Relaxed structures from a DFT study of the reaction O-InMe2* + H2O → O-InMe(OH)* + CH4 (co-reactant's ligand exchange; following O-H* + InMe3 → O-InMe2* + CH4; the grafted In is bonded to one O and one OH of the surface) on hydroxylated wurtzite ZnO(0001), with 5.6 bridging OH per nm²

They can include metastable forms and reference structures, such as a clean host or a free molecule. Learned potentials proposed many of the starting structures, and made any amorphous part.

A slab (CH15InO55Zn48), relaxed in r2SCAN+rVV10 with the first 54 atoms held:
120
Lattice="11.174 0 0 -5.587 9.677 0 0 0 27.5" pbc="T T F"
H 0.863 1.576 6
H 6.45 1.576 6
H 0.863 4.802 6
H 6.45 4.802 6
H 0.863 8.027 6
H 6.45 8.027 6
O 0.86 1.577 6.964
O 6.447 1.577 6.964
O 3.672 3.197 6.997
O 9.259 3.197 6.997
O 0.86 4.803 6.964
O 6.447 4.803 6.964
O -1.915 6.423 6.997
O 3.672 6.423 6.997
O 0.86 8.028 6.964
O 6.447 8.029 6.964
O -1.915 9.648 6.997
O 3.672 9.648 6.997
Zn 4.475 1.585 7.592
Zn 10.062 1.585 7.592
Zn 1.898 3.19 7.626
Zn 7.486 3.19 7.626
Zn -1.112 4.81 7.592
Zn 4.475 4.81 7.592
Zn -3.688 6.416 7.626
Zn 1.898 6.416 7.626
Zn -1.112 8.036 7.592
Zn 4.475 8.036 7.592
Zn -3.688 9.642 7.626
Zn 1.898 9.642 7.626
O 4.606 1.587 9.586
O 10.193 1.587 9.586
O 1.752 3.179 9.559
O 7.339 3.179 9.559
O -0.981 4.812 9.586
O 4.606 4.812 9.586
O 1.752 6.405 9.559
O 7.339 6.405 9.559
O -0.981 8.038 9.586
O 4.606 8.038 9.586
O -3.836 9.63 9.559
O 1.752 9.63 9.559
Zn 3.638 3.2 10.166
Zn 9.225 3.2 10.166
Zn -1.949 6.425 10.166
Zn 3.638 6.425 10.166
Zn -1.949 9.651 10.166
Zn 3.638 9.651 10.166
Zn 0.864 1.565 10.272
Zn 6.451 1.565 10.272
Zn 0.864 4.791 10.272
Zn 6.451 4.79 10.272
Zn 0.864 8.016 10.272
Zn 6.451 8.016 10.272
O 9.234 0.001 12.12
O 3.604 3.164 12.143
O 9.163 3.224 12.137
O 3.564 6.404 12.145
O -1.996 6.457 12.125
O -1.97 9.638 12.123
O 0.877 1.581 12.226
O 6.465 1.606 12.214
O 6.459 4.771 12.23
O 0.895 8.026 12.237
O 6.433 7.971 12.201
O 0.892 4.791 12.251
Zn 10.14 1.635 12.721
Zn -1.043 4.837 12.685
Zn 4.555 4.795 12.706
Zn 4.534 8.024 12.694
Zn 4.578 1.559 12.756
Zn -1.017 8.039 12.76
Zn -3.81 9.589 12.806
Zn 7.399 0.001 12.853
Zn 1.808 3.171 12.933
Zn 7.367 6.381 12.925
Zn 7.368 3.18 13.015
Zn 1.767 6.415 12.975
O 4.479 4.775 14.64
O -1.041 4.953 14.605
O 4.467 8.037 14.627
O 4.569 1.489 14.692
O -0.999 1.748 14.672
O -0.983 8.075 14.699
O 7.524 0.085 14.788
O -3.872 9.502 14.752
O 7.339 6.368 14.9
O 1.818 3.109 14.988
O 7.403 3.195 15.01
O 1.732 6.415 15.055
Zn 9.383 0.065 15.28
Zn 3.687 6.404 15.347
Zn -1.989 9.623 15.34
Zn 0.8 1.439 15.357
Zn 3.761 3.118 15.374
Zn -1.866 3.352 15.399
Zn 0.714 4.724 15.447
Zn -1.942 6.507 15.372
Zn 6.243 7.943 15.486
Zn 0.861 8.209 15.46
Zn 6.25 4.764 15.581
Zn 6.311 1.47 15.721
O 10.997 0.066 16.673
O 5.3 3.137 16.734
O 5.277 6.411 16.686
O -0.517 3.913 16.884
O 0.454 9.455 16.924
O 3.125 0.035 17.288
O -1.386 6.754 17.265
H -3.379 9.445 17.419
H -0.192 3.274 17.525
H 10.777 0.154 17.605
H -1.084 5.9 17.609
H 5.196 6.448 17.643
H 5.153 3.11 17.683
In -0.875 8.627 18.196
C -0.9 8.412 20.331
H -0.146 7.691 20.642
H -1.881 8.054 20.642
H -0.697 9.367 20.813

A slab (CH15InO55Zn48), relaxed in r2SCAN+rVV10 with the first 54 atoms held:
120
Lattice="11.174 0 0 -5.587 9.677 0 0 0 27.5" pbc="T T F"
H 0.863 1.576 6
H 6.45 1.576 6
H 0.863 4.802 6
H 6.45 4.802 6
H 0.863 8.027 6
H 6.45 8.027 6
O 0.86 1.577 6.964
O 6.447 1.577 6.964
O 3.672 3.197 6.997
O 9.259 3.197 6.997
O 0.86 4.803 6.964
O 6.447 4.803 6.964
O -1.915 6.423 6.997
O 3.672 6.423 6.997
O 0.86 8.028 6.964
O 6.447 8.029 6.964
O -1.915 9.648 6.997
O 3.672 9.648 6.997
Zn 4.475 1.585 7.592
Zn 10.062 1.585 7.592
Zn 1.898 3.19 7.626
Zn 7.486 3.19 7.626
Zn -1.112 4.81 7.592
Zn 4.475 4.81 7.592
Zn -3.688 6.416 7.626
Zn 1.898 6.416 7.626
Zn -1.112 8.036 7.592
Zn 4.475 8.036 7.592
Zn -3.688 9.642 7.626
Zn 1.898 9.642 7.626
O 4.606 1.587 9.586
O 10.193 1.587 9.586
O 1.752 3.179 9.559
O 7.339 3.179 9.559
O -0.981 4.812 9.586
O 4.606 4.812 9.586
O 1.752 6.405 9.559
O 7.339 6.405 9.559
O -0.981 8.038 9.586
O 4.606 8.038 9.586
O -3.836 9.63 9.559
O 1.752 9.63 9.559
Zn 3.638 3.2 10.166
Zn 9.225 3.2 10.166
Zn -1.949 6.425 10.166
Zn 3.638 6.425 10.166
Zn -1.949 9.651 10.166
Zn 3.638 9.651 10.166
Zn 0.864 1.565 10.272
Zn 6.451 1.565 10.272
Zn 0.864 4.791 10.272
Zn 6.451 4.79 10.272
Zn 0.864 8.016 10.272
Zn 6.451 8.016 10.272
O 9.195 0.009 12.141
O 9.202 3.215 12.128
O -2.002 6.367 12.11
O 3.604 6.425 12.133
O -1.974 9.618 12.118
O 6.446 1.594 12.233
O 3.578 3.149 12.156
O 6.414 4.79 12.195
O 0.904 8.06 12.225
O 6.453 8.051 12.206
O 0.896 1.554 12.26
O 0.898 4.797 12.253
Zn 10.154 1.621 12.743
Zn 4.525 4.783 12.713
Zn -1.031 7.987 12.65
Zn 4.554 8.051 12.701
Zn 4.543 1.54 12.758
Zn -1.016 4.806 12.792
Zn 7.338 6.407 12.845
Zn 7.388 0.006 12.921
Zn 7.385 3.223 12.885
Zn 1.791 6.437 12.914
Zn 1.778 3.176 12.974
Zn -3.755 9.6 12.95
O -1.024 7.825 14.546
O 4.419 4.747 14.644
O 4.513 8.097 14.631
O 4.516 1.412 14.712
O 10.16 1.71 14.692
O -0.97 4.811 14.73
O 7.358 3.286 14.841
O 7.243 6.386 14.776
O 7.413 0.101 14.949
O 1.824 6.532 14.921
O -3.676 9.519 14.948
O 1.764 3.129 15.048
Zn 9.342 0.057 15.336
Zn -2.049 6.355 15.301
Zn 3.734 6.444 15.32
Zn 0.795 1.415 15.413
Zn 6.332 1.708 15.422
Zn 3.715 3.083 15.371
Zn 0.753 8.135 15.406
Zn 9.236 3.265 15.479
Zn 6.224 4.823 15.527
Zn 0.838 4.89 15.506
Zn 6.29 7.976 15.548
Zn -1.749 9.396 15.485
O 10.956 0.069 16.673
O 5.335 3.093 16.67
O 5.296 6.416 16.659
O -0.369 8.838 16.883
O -2.338 6.379 17.269
O -1.73 3.699 17.351
O 0.489 5.448 17.375
H -2.301 5.413 17.47
H 10.894 0.17 17.627
H 5.263 2.995 17.623
H -0.16 4.752 17.616
H 5.222 6.402 17.617
H 9.097 3.06 17.977
In -0.589 7.204 18.114
C -0.363 7.349 20.246
H 0.448 8.033 20.49
H -0.139 6.363 20.649
H -1.286 7.721 20.689
